Relaxed structures: P4/nmm BiOCl(001) on I4/mmm Ca2ZnN2(001)

4 cells of BiOCl(001) on 5 of Ca2ZnN2(001), with [010] along [2-10]; the film is strained by +2.3% and +2.3% in the plane and −3.0% along its normal. The learned potential PET-MAD placed the film on the substrate, for up to three pairs of terminations. DFT then relaxed up to 6 Å on each side of the interface, with the rest of the substrate held and the rest of the film rigid, and the same atoms of each slab alone.

The interface (24 Bi, 40 Ca, 24 Cl, 40 N, 24 O and 20 Zn atoms), relaxed in r2SCAN+rVV10:
172
Lattice="3.5633 7.1265 0 -7.1265 3.5633 0 0 0 60.48" pbc="T T F"
Ca 0.001 0.002 7.669
Ca -3.562 3.565 7.669
Ca 0.001 3.565 7.669
Ca -3.562 7.128 7.669
Ca 0.001 7.128 7.669
N -1.784 1.784 7.911
N -5.347 5.347 7.911
N -1.784 5.347 7.911
N 1.78 5.347 7.911
N -1.784 8.911 7.911
Zn -1.78 1.784 9.737
Zn -5.344 5.347 9.737
Zn -1.78 5.347 9.737
Zn 1.783 5.347 9.737
Zn -1.78 8.91 9.737
N -1.779 1.78 11.557
N -5.343 5.343 11.557
N -1.779 5.343 11.557
N 1.784 5.343 11.557
N -1.779 8.906 11.557
Ca 0 -0.001 11.76
Ca -3.563 3.562 11.76
Ca 0 3.562 11.76
Ca -3.563 7.126 11.76
Ca 0 7.126 11.76
Ca -1.782 1.782 13.926
Ca -5.345 5.345 13.926
Ca -1.782 5.345 13.926
Ca 1.782 5.345 13.926
Ca -1.782 8.908 13.926
N 0 0 14.139
N -3.563 3.563 14.139
N 0 3.563 14.139
N -3.563 7.127 14.139
N 0 7.127 14.139
Zn 0 0 15.965
Zn -3.563 3.563 15.965
Zn 0 3.563 15.965
Zn -3.563 7.127 15.965
Zn 0 7.127 15.965
N 0 0 17.792
N -3.563 3.563 17.792
N 0 3.563 17.792
N -3.563 7.127 17.792
N 0 7.127 17.792
Ca -1.782 1.782 18.004
Ca -5.345 5.345 18.004
Ca -1.782 5.345 18.004
Ca 1.782 5.345 18.004
Ca -1.782 8.908 18.004
Ca 0 0 20.191
Ca -3.563 3.563 20.191
Ca 0 3.563 20.191
Ca -3.563 7.127 20.191
Ca 0 7.127 20.191
N -1.782 1.782 20.404
N -5.345 5.345 20.404
N -1.782 5.345 20.404
N 1.782 5.345 20.404
N -1.782 8.908 20.404
Zn -1.782 1.782 22.23
Zn -5.345 5.345 22.23
Zn -1.782 5.345 22.23
Zn 1.782 5.345 22.23
Zn -1.782 8.908 22.23
N -1.782 1.782 24.056
N -5.345 5.345 24.056
N -1.782 5.345 24.056
N 1.782 5.345 24.056
N -1.782 8.908 24.056
Ca 0 0 24.269
Ca -3.563 3.563 24.269
Ca 0 3.563 24.269
Ca -3.563 7.127 24.269
Ca 0 7.127 24.269
Ca -1.786 1.779 26.458
Ca -5.344 5.343 26.458
Ca -1.782 5.34 26.458
Ca 1.781 5.343 26.454
Ca -1.783 8.908 26.458
N 0 0 26.642
N -0.002 3.56 26.643
N -3.563 7.124 26.645
N -0.003 7.125 26.64
N -3.564 3.561 26.67
Zn -0.012 0.014 28.468
Zn 0.003 3.538 28.469
Zn -3.571 3.553 28.501
Zn -3.546 7.125 28.472
Zn -0.023 7.11 28.467
N -3.575 3.545 30.317
N 0.013 3.538 30.276
N -3.556 7.133 30.281
N -0.021 7.088 30.273
N 3.531 7.128 30.275
Ca -1.765 5.301 30.647
Ca 1.78 5.332 30.584
Ca -5.331 5.358 30.646
Ca -1.823 1.744 30.655
Ca -1.816 8.918 30.656
Cl -1.097 4.472 33.407
Cl -4.661 6.119 33.41
Cl 0.838 8.051 33.4
Cl -2.732 9.661 33.4
Bi -0.139 1.728 34.88
Bi -3.699 3.509 34.857
Bi 1.639 5.292 34.901
Bi -1.925 7.077 34.877
O -1.914 2.63 36.05
O 0.744 3.516 36.04
O -5.487 4.392 36.049
O -2.819 5.296 36.049
O -0.133 6.193 36.04
O 2.543 7.069 36.039
O -3.707 7.957 36.039
O -1.019 8.851 36.048
Bi -1.037 4.397 37.283
Bi -4.587 6.176 37.283
Bi 0.745 7.971 37.283
Bi -2.805 9.753 37.282
Cl -0.137 1.729 38.546
Cl -3.701 3.511 38.546
Cl 1.644 5.292 38.546
Cl -1.919 7.074 38.546
Cl -1.029 4.401 40.643
Cl -4.592 6.183 40.643
Cl 0.752 7.965 40.643
Cl -2.811 9.746 40.643
Bi -0.142 1.729 41.939
Bi -3.705 3.511 41.939
Bi 1.64 5.292 41.939
Bi -1.924 7.074 41.939
O -1.921 2.618 43.162
O 0.75 3.51 43.16
O -5.484 4.4 43.162
O -2.813 5.291 43.16
O -0.139 6.182 43.162
O 2.532 7.073 43.16
O -3.703 7.963 43.162
O -1.031 8.854 43.16
Bi -1.03 4.401 44.383
Bi -4.593 6.183 44.383
Bi 0.752 7.965 44.383
Bi -2.811 9.746 44.383
Cl -0.137 1.729 45.678
Cl -3.701 3.511 45.678
Cl 1.644 5.292 45.678
Cl -1.919 7.074 45.678
Cl -1.029 4.401 47.775
Cl -4.592 6.183 47.775
Cl 0.752 7.965 47.775
Cl -2.811 9.746 47.775
Bi -0.151 1.736 49.076
Bi -3.714 3.517 49.076
Bi 1.631 5.299 49.076
Bi -1.932 7.08 49.076
O -1.923 2.626 50.289
O 0.746 3.514 50.288
O -5.486 4.408 50.289
O -2.817 5.295 50.288
O -0.141 6.189 50.289
O 2.527 7.077 50.288
O -3.704 7.971 50.289
O -1.036 8.858 50.288
Bi -1.042 4.402 51.505
Bi -4.605 6.183 51.505
Bi 0.739 7.965 51.505
Bi -2.824 9.747 51.505
Cl -0.134 1.738 52.839
Cl -3.697 3.52 52.839
Cl 1.648 5.301 52.839
Cl -1.916 7.083 52.839

The strained slab of P4/nmm BiOCl(001) alone (24 Bi, 24 Cl and 24 O atoms), relaxed in r2SCAN+rVV10:
72
Lattice="3.5633 7.1265 0 -7.1265 3.5633 0 0 0 33.6" pbc="T T F"
Cl -1.028 4.402 7.12
Cl -4.591 6.187 7.118
Cl 0.749 7.967 7.119
Cl -2.811 9.751 7.119
Bi -0.16 1.731 8.455
Bi -3.724 3.513 8.457
Bi 1.621 5.293 8.456
Bi -1.942 7.075 8.457
O -1.931 2.622 9.672
O 0.743 3.513 9.673
O -5.494 4.405 9.673
O -2.821 5.295 9.675
O -0.15 6.183 9.672
O 2.524 7.077 9.67
O -3.713 7.966 9.674
O -1.041 8.859 9.672
Bi -1.047 4.408 10.886
Bi -4.611 6.19 10.887
Bi 0.734 7.971 10.884
Bi -2.83 9.755 10.885
Cl -0.143 1.725 12.189
Cl -3.706 3.507 12.189
Cl 1.639 5.288 12.189
Cl -1.924 7.07 12.189
Cl -1.034 4.397 14.286
Cl -4.598 6.179 14.286
Cl 0.747 7.961 14.286
Cl -2.816 9.742 14.286
Bi -0.147 1.725 15.582
Bi -3.71 3.507 15.582
Bi 1.634 5.288 15.582
Bi -1.929 7.07 15.582
O -1.926 2.614 16.805
O 0.745 3.506 16.803
O -5.489 4.396 16.805
O -2.818 5.287 16.803
O -0.144 6.178 16.805
O 2.527 7.069 16.803
O -3.708 7.959 16.805
O -1.036 8.851 16.803
Bi -1.035 4.397 18.026
Bi -4.598 6.179 18.026
Bi 0.747 7.961 18.026
Bi -2.817 9.742 18.026
Cl -0.143 1.725 19.321
Cl -3.706 3.507 19.321
Cl 1.639 5.288 19.321
Cl -1.924 7.07 19.321
Cl -1.034 4.397 21.419
Cl -4.598 6.179 21.419
Cl 0.747 7.961 21.419
Cl -2.816 9.742 21.419
Bi -0.156 1.732 22.719
Bi -3.719 3.513 22.719
Bi 1.626 5.295 22.719
Bi -1.938 7.077 22.719
O -1.928 2.622 23.932
O 0.741 3.51 23.931
O -5.491 4.404 23.932
O -2.823 5.291 23.931
O -0.146 6.185 23.932
O 2.522 7.073 23.931
O -3.71 7.967 23.932
O -1.041 8.854 23.931
Bi -1.047 4.398 25.148
Bi -4.611 6.179 25.148
Bi 0.734 7.961 25.148
Bi -2.829 9.743 25.148
Cl -0.139 1.734 26.482
Cl -3.702 3.516 26.482
Cl 1.642 5.297 26.482
Cl -1.921 7.079 26.482
